Relaxed structures: Fm-3m LiF(100) on I4/mcm KN3(112)

6 cells of LiF(100) on 1 of KN3(112), with [011] along [11-1]; the film is strained by +1.8% and −1.9% in the plane and +0.2% along its normal. The learned potential PET-MAD placed the film on the substrate, for up to three pairs of terminations. DFT then relaxed up to 6 Å on each side of the interface, with the rest of the substrate held and the rest of the film rigid, and the same atoms of each slab alone.

The interface (54 F, 14 K, 54 Li and 42 N atoms), relaxed in r2SCAN+rVV10:
164
Lattice="5.5027 0 0 0 8.5679 0 0 0 50.4" pbc="T T F"
N 0.662 6.427 7.529
N 5.132 0.967 8.132
N 5.136 2.143 8.13
N 5.138 3.32 8.122
K 2.355 4.36 8.095
N 5.174 6.428 8.145
K 2.354 8.493 8.094
N 4.171 6.428 8.77
N 2.657 2.143 9.925
N 1.78 2.145 10.709
K 4.556 4.296 10.771
N 1.808 5.249 10.783
N 1.808 6.424 10.777
N 1.805 7.598 10.777
K 4.552 8.562 10.773
N 0.905 2.145 11.492
N 4.923 6.426 12.737
K 1.251 0 13.479
N 4.003 0.96 13.479
N 4.003 2.142 13.479
N 4.003 3.324 13.479
K 1.251 4.284 13.479
N 4.003 6.426 13.479
N 3.083 6.426 14.221
N 1.587 2.142 15.426
K 3.419 0 16.168
N 0.667 2.142 16.168
K 3.419 4.284 16.168
N 0.667 5.244 16.168
N 0.667 6.426 16.168
N 0.667 7.608 16.168
N 5.25 2.142 16.909
N 3.755 6.426 18.115
K 0.084 0 18.856
N 2.835 0.96 18.856
N 2.835 2.142 18.856
N 2.835 3.324 18.856
K 0.084 4.284 18.856
N 2.835 6.426 18.856
N 1.915 6.426 19.598
N 0.414 2.141 20.829
N 5.02 5.249 21.521
N 5.019 6.425 21.52
N 5.018 7.601 21.518
K 2.268 0.003 21.552
N 5.02 2.142 21.588
K 2.27 4.281 21.552
N 4.12 2.141 22.347
N 2.737 6.425 23.488
N 1.705 6.426 24.056
N 1.619 2.141 24.242
N 1.619 3.319 24.249
K 4.457 4.309 24.24
K 4.459 8.541 24.239
N 1.618 0.964 24.256
N 0.677 6.425 24.614
Li 0.88 6.428 26.747
Li 0.959 0.711 26.848
F 5.012 2.146 26.758
Li 0.958 3.577 26.851
F 2.308 4.995 26.913
F 4.989 4.955 26.876
F 2.308 7.862 26.914
F 4.99 7.904 26.874
F 2.302 2.145 26.983
Li 3.627 6.428 27.005
Li 3.626 0.741 27.067
Li 3.626 3.548 27.068
F 0.896 0.721 28.896
F 3.665 0.726 28.939
Li 2.257 2.145 28.934
Li 5.054 2.145 28.92
F 0.896 3.57 28.897
F 3.665 3.564 28.939
Li 2.255 5.014 28.893
Li 5.047 5.004 28.888
F 0.892 6.429 28.889
F 3.658 6.429 28.916
Li 2.255 7.844 28.892
Li 5.047 7.854 28.887
Li 0.9 0.712 30.906
Li 3.655 0.713 30.905
F 2.275 2.146 30.906
F 5.036 2.146 30.906
Li 0.9 3.579 30.906
Li 3.655 3.577 30.905
F 2.275 5.003 30.897
F 5.033 5.003 30.901
Li 0.899 6.429 30.898
Li 3.655 6.429 30.898
F 2.275 7.856 30.897
F 5.033 7.856 30.901
F 0.903 0.718 32.893
F 3.654 0.718 32.893
Li 2.279 2.146 32.893
Li 5.03 2.146 32.893
F 0.903 3.574 32.893
F 3.654 3.574 32.893
Li 2.279 5.002 32.893
Li 5.03 5.002 32.893
F 0.903 6.43 32.893
F 3.654 6.43 32.893
Li 2.279 7.858 32.893
Li 5.03 7.858 32.893
Li 0.903 0.718 34.88
Li 3.654 0.718 34.88
F 2.279 2.146 34.88
F 5.03 2.146 34.88
Li 0.903 3.574 34.88
Li 3.654 3.574 34.88
F 2.279 5.002 34.88
F 5.03 5.002 34.88
Li 0.903 6.43 34.88
Li 3.654 6.43 34.88
F 2.279 7.858 34.88
F 5.03 7.858 34.88
F 0.903 0.718 36.868
F 3.654 0.718 36.868
Li 2.279 2.146 36.868
Li 5.03 2.146 36.868
F 0.903 3.574 36.868
F 3.654 3.574 36.868
Li 2.279 5.002 36.868
Li 5.03 5.002 36.868
F 0.903 6.43 36.868
F 3.654 6.43 36.868
Li 2.279 7.858 36.868
Li 5.03 7.858 36.868
Li 0.903 0.718 38.855
Li 3.654 0.718 38.855
F 2.279 2.146 38.855
F 5.03 2.146 38.855
Li 0.903 3.574 38.855
Li 3.654 3.574 38.855
F 2.279 5.002 38.855
F 5.03 5.002 38.855
Li 0.903 6.43 38.855
Li 3.654 6.43 38.855
F 2.279 7.858 38.855
F 5.03 7.858 38.855
F 0.906 0.717 40.845
F 3.657 0.717 40.845
F 0.906 3.573 40.845
F 3.657 3.573 40.845
F 0.906 6.429 40.845
F 3.657 6.429 40.845
Li 2.284 2.147 40.855
Li 5.035 2.147 40.855
Li 2.284 5.003 40.855
Li 5.035 5.003 40.855
Li 2.284 7.859 40.855
Li 5.035 7.859 40.855
Li 0.906 0.716 42.79
Li 3.657 0.716 42.79
Li 0.906 3.572 42.79
Li 3.657 3.572 42.79
Li 0.906 6.428 42.79
Li 3.657 6.428 42.79
F 2.283 2.145 42.873
F 5.035 2.145 42.873
F 2.283 5.001 42.873
F 5.035 5.001 42.873
F 2.283 7.857 42.873
F 5.035 7.857 42.873

The strained slab of Fm-3m LiF(100) alone (54 F and 54 Li atoms), relaxed in r2SCAN+rVV10:
108
Lattice="5.5027 0 0 0 8.5679 0 0 0 30.24" pbc="T T F"
F 2.282 2.146 7.143
F 5.033 2.146 7.143
F 2.28 5.002 7.143
F 5.032 5.002 7.143
F 2.28 7.858 7.143
F 5.032 7.859 7.143
Li 0.907 0.718 7.202
Li 3.658 0.716 7.202
Li 0.906 3.573 7.202
Li 3.658 3.574 7.202
Li 0.904 6.428 7.202
Li 3.655 6.429 7.203
Li 2.281 2.146 9.144
Li 5.032 2.145 9.144
Li 2.279 5.002 9.143
Li 5.03 5.001 9.144
Li 2.275 7.859 9.146
Li 5.028 7.857 9.143
F 0.906 0.718 9.156
F 3.657 0.719 9.156
F 0.905 3.574 9.156
F 3.657 3.575 9.156
F 0.904 6.43 9.156
F 3.656 6.43 9.156
Li 0.903 0.719 11.145
Li 3.655 0.719 11.143
F 2.28 2.147 11.144
F 5.032 2.147 11.144
Li 0.903 3.575 11.144
Li 3.654 3.574 11.145
F 2.28 5.003 11.144
F 5.031 5.003 11.144
Li 0.902 6.43 11.145
Li 3.654 6.431 11.145
F 2.28 7.859 11.144
F 5.031 7.859 11.144
F 0.904 0.719 13.135
F 3.655 0.719 13.135
Li 2.28 2.147 13.135
Li 5.031 2.147 13.135
F 0.904 3.575 13.135
F 3.655 3.575 13.135
Li 2.28 5.003 13.135
Li 5.031 5.003 13.135
F 0.904 6.431 13.135
F 3.655 6.431 13.135
Li 2.28 7.859 13.135
Li 5.031 7.859 13.135
Li 0.904 0.719 15.122
Li 3.655 0.719 15.122
F 2.28 2.147 15.122
F 5.031 2.147 15.122
Li 0.904 3.575 15.122
Li 3.655 3.575 15.122
F 2.28 5.003 15.122
F 5.031 5.003 15.122
Li 0.904 6.431 15.122
Li 3.655 6.431 15.122
F 2.28 7.859 15.122
F 5.031 7.859 15.122
F 0.904 0.719 17.109
F 3.655 0.719 17.109
Li 2.28 2.147 17.109
Li 5.031 2.147 17.109
F 0.904 3.575 17.109
F 3.655 3.575 17.109
Li 2.28 5.003 17.109
Li 5.031 5.003 17.109
F 0.904 6.431 17.109
F 3.655 6.431 17.109
Li 2.28 7.859 17.109
Li 5.031 7.859 17.109
Li 0.904 0.719 19.097
Li 3.655 0.719 19.097
F 2.28 2.147 19.097
F 5.031 2.147 19.097
Li 0.904 3.575 19.097
Li 3.655 3.575 19.097
F 2.28 5.003 19.097
F 5.031 5.003 19.097
Li 0.904 6.431 19.097
Li 3.655 6.431 19.097
F 2.28 7.859 19.097
F 5.031 7.859 19.097
F 0.907 0.719 21.087
F 3.658 0.719 21.087
Li 2.284 2.149 21.096
Li 5.036 2.149 21.096
F 0.907 3.575 21.087
F 3.658 3.575 21.087
Li 2.284 5.005 21.096
Li 5.036 5.005 21.096
F 0.907 6.431 21.087
F 3.658 6.431 21.087
Li 2.284 7.861 21.096
Li 5.036 7.861 21.096
Li 0.906 0.718 23.032
Li 3.658 0.718 23.032
Li 0.906 3.574 23.032
Li 3.658 3.574 23.032
Li 0.906 6.429 23.032
Li 3.658 6.429 23.032
F 2.284 2.147 23.114
F 5.035 2.147 23.114
F 2.284 5.003 23.114
F 5.035 5.003 23.114
F 2.284 7.859 23.114
F 5.035 7.859 23.114
